Relaxed crystal structures

CaBrCl (Pnma), relaxed in r2SCAN+rVV10:
{"group": "Pnma", "cell": {"a": 10.39, "b": 4.348, "c": 7.285}, "sites": [["Ca", "4c", 0.8371, 0.25, 0.1265], ["Cl", "4c", 0.1103, 0.25, 0.1144], ["Br", "4c", 0.6183, 0.25, 0.8806]]}

Ca2ZnBr6 (Cm), relaxed in r2SCAN+rVV10:
{"group": "Cm", "cell": {"a": 7.154, "b": 12.416, "c": 6.703, "beta": 111.16}, "sites": [["Ca", "4b", 0.997, 0.329, 0.992], ["Zn", "2a", 0.1113, 0, 0.3616], ["Br", "2a", 0.752, 0, 0.2745], ["Br", "4b", 0.2549, 0.1618, 0.2748], ["Br", "2a", 0.2293, 0, 0.7563], ["Br", "4b", 0.7506, 0.1649, 0.7656]]}

CaIBr (P21/c), relaxed in r2SCAN+rVV10:
{"group": "P2_1/c", "cell": {"a": 7.191, "b": 7.58, "c": 7.179, "beta": 97.68}, "sites": [["Ca", "4e", 0.2997, 0.0429, 0.1979], ["I", "4e", 0.102, 0.3997, 0.2686], ["Br", "4e", 0.4369, 0.768, 0.4944]]}

Ca2HgF6 (P-3m1), relaxed in r2SCAN+rVV10:
{"group": "P-3m1", "cell": {"a": 3.848, "c": 9.498}, "sites": [["Hg", "1a", 0, 0, 0], ["Ca", "2d", "1/3", "2/3", 0.336], ["F", "2c", 0, 0, 0.2553], ["F", "2d", "1/3", "2/3", 0.0889], ["F", "2d", "1/3", "2/3", 0.5821]]}
